Relaxed structures: Fr2MgH4

One point defect at a time was put into Fr2MgH4: H vacancy (6-fold site); H interstitial. The perfect cell has 35 atoms. Its lattice was held, and the atoms relaxed.

Fr2MgH4 (I4/mmm), relaxed in r2SCAN+D3(BJ)-ATM:
{"group": "I4/mmm", "cell": {"a": 4.314, "c": 15.101}, "sites": [["Fr", "4e", 0, 0, 0.3512], ["H", "4c", 0, 0.5, 0], ["H", "4e", 0, 0, 0.1271], ["Mg", "2a", 0, 0, 0]]}

Fr2MgH4 (I4/mmm), relaxed in HSE06:
{"group": "I4/mmm", "cell": {"a": 4.354, "c": 15.296}, "sites": [["Fr", "4e", 0, 0, 0.3551], ["H", "4c", 0, 0.5, 0], ["H", "4e", 0, 0, 0.1259], ["Mg", "2a", 0, 0, 0]]}

A neutral H vacancy (6-fold site) in Fr2MgH4 (I4/mmm), 35-atom cell, spin-polarized, relaxed in r2SCAN:
{"group": "C2/m", "cell": {"a": 13.755, "b": 15.234, "c": 9.727, "beta": 135.0}, "sites": [["Fr", "4h", 0, 0.3498, 0.5], ["Fr", "8j", 0.0999, 0.1463, 0.299], ["Fr", "8j", 0.1994, 0.3512, 0.1024], ["H", "2b", 0, 0.5, 0], ["H", "4h", 0, 0.126, 0.5], ["H", "4i", 0.0986, 0.5, 0.8007], ["H", "4i", 0.1041, 0, 0.801], ["H", "4i", 0.1954, 0.5, 0.598], ["H", "4i", 0.2005, 0, 0.598], ["H", "8j", 0.0993, 0.374, 0.3], ["H", "8j", 0.2027, 0.1258, 0.1005], ["Mg", "2c", 0, 0, 0.5], ["Mg", "4i", 0.1007, 0.5, 0.301], ["Mg", "4i", 0.2158, 0, 0.107]]}

A neutral H vacancy (6-fold site) in Fr2MgH4 (I4/mmm), 35-atom cell, spin-polarized, relaxed in PBEsol:
{"group": "C2/m", "cell": {"a": 13.537, "b": 14.907, "c": 9.572, "beta": 135.0}, "sites": [["Fr", "4h", 0, 0.3509, 0.5], ["Fr", "8j", 0.1005, 0.1473, 0.301], ["Fr", "8j", 0.1995, 0.3516, 0.1012], ["H", "2b", 0, 0.5, 0], ["H", "4h", 0, 0.1294, 0.5], ["H", "4i", 0.0981, 0.5, 0.7996], ["H", "4i", 0.1023, 0, 0.8014], ["H", "4i", 0.198, 0.5, 0.5997], ["H", "4i", 0.2002, 0, 0.5993], ["H", "8j", 0.0995, 0.3707, 0.2998], ["H", "8j", 0.2005, 0.129, 0.0999], ["Mg", "2c", 0, 0, 0.5], ["Mg", "4i", 0.1011, 0.5, 0.3006], ["Mg", "4i", 0.2134, 0, 0.1062]]}

A neutral H vacancy (6-fold site) in Fr2MgH4 (I4/mmm), 35-atom cell, spin-polarized, relaxed in r2SCAN+D3(BJ)-ATM:
{"group": "C2/m", "cell": {"a": 13.642, "b": 15.101, "c": 9.647, "beta": 135.0}, "sites": [["Fr", "4h", 0, 0.3491, 0.5], ["Fr", "8j", 0.0999, 0.1471, 0.299], ["Fr", "8j", 0.1994, 0.3504, 0.1024], ["H", "2b", 0, 0.5, 0], ["H", "4h", 0, 0.127, 0.5], ["H", "4i", 0.0983, 0.5, 0.8004], ["H", "4i", 0.1039, 0, 0.8012], ["H", "4i", 0.1957, 0.5, 0.5984], ["H", "4i", 0.2004, 0, 0.5981], ["H", "8j", 0.0994, 0.3729, 0.3001], ["H", "8j", 0.2024, 0.1267, 0.1003], ["Mg", "2c", 0, 0, 0.5], ["Mg", "4i", 0.1005, 0.5, 0.3009], ["Mg", "4i", 0.215, 0, 0.1067]]}

A neutral H interstitial in Fr2MgH4 (I4/mmm), 35-atom cell, spin-polarized, relaxed in r2SCAN:
{"group": "I-4", "cell": {"a": 9.727, "c": 15.234}, "sites": [["Fr", "4e", 0, 0, 0.3527], ["Fr", "8g", 0.1011, 0.701, 0.1478], ["Fr", "8g", 0.1052, 0.7086, 0.8546], ["H", "2d", 0, 0.5, 0.75], ["H", "4e", 0, 0, 0.1257], ["H", "4f", 0, 0.5, 0.5004], ["H", "8g", 0.0969, 0.6981, 0.3748], ["H", "8g", 0.0978, 0.2007, 0.9993], ["H", "8g", 0.098, 0.6981, 0.6271], ["H", "8g", 0.1021, 0.199, 0.4997], ["Mg", "2a", 0, 0, 0], ["Mg", "8g", 0.0973, 0.6978, 0.501]]}

A neutral H interstitial in Fr2MgH4 (I4/mmm), 35-atom cell, spin-polarized, relaxed in PBEsol:
{"group": "I-4", "cell": {"a": 9.572, "c": 14.907}, "sites": [["Fr", "4e", 0, 0, 0.3523], ["Fr", "8g", 0.1007, 0.701, 0.1478], ["Fr", "8g", 0.1047, 0.7077, 0.8541], ["H", "2d", 0, 0.5, 0.75], ["H", "4e", 0, 0, 0.129], ["H", "4f", 0, 0.5, 0.5004], ["H", "8g", 0.0967, 0.6983, 0.3715], ["H", "8g", 0.098, 0.2009, 0.9987], ["H", "8g", 0.0982, 0.698, 0.6303], ["H", "8g", 0.1015, 0.1982, 0.4996], ["Mg", "2a", 0, 0, 0], ["Mg", "8g", 0.098, 0.6986, 0.501]]}

A neutral H interstitial in Fr2MgH4 (I4/mmm), 35-atom cell, spin-polarized, relaxed in r2SCAN+D3(BJ)-ATM:
{"group": "I-4", "cell": {"a": 9.647, "c": 15.101}, "sites": [["Fr", "4e", 0, 0, 0.3516], ["Fr", "8g", 0.1011, 0.701, 0.1488], ["Fr", "8g", 0.1053, 0.7088, 0.8536], ["H", "2d", 0, 0.5, 0.75], ["H", "4e", 0, 0, 0.1265], ["H", "4f", 0, 0.5, 0.5004], ["H", "8g", 0.0968, 0.698, 0.374], ["H", "8g", 0.0978, 0.2008, 0.9992], ["H", "8g", 0.098, 0.698, 0.6281], ["H", "8g", 0.1021, 0.1989, 0.4997], ["Mg", "2a", 0, 0, 0], ["Mg", "8g", 0.0973, 0.6978, 0.5011]]}

A neutral H interstitial in Fr2MgH4 (I4/mmm), 35-atom cell, spin-polarized, relaxed in HSE06:
{"group": "I-4", "cell": {"a": 9.735, "c": 15.296}, "sites": [["Fr", "4e", 0, 0, 0.3557], ["Fr", "8g", 0.1013, 0.7007, 0.1451], ["Fr", "8g", 0.1047, 0.7075, 0.8573], ["H", "2d", 0, 0.5, 0.75], ["H", "4e", 0, 0, 0.1255], ["H", "4f", 0, 0.5, 0.5002], ["H", "8g", 0.0977, 0.6983, 0.3749], ["H", "8g", 0.0978, 0.2007, 0.9996], ["H", "8g", 0.0984, 0.6982, 0.6267], ["H", "8g", 0.1014, 0.1996, 0.4998], ["Mg", "2a", 0, 0, 0], ["Mg", "8g", 0.0974, 0.6976, 0.5009]]}
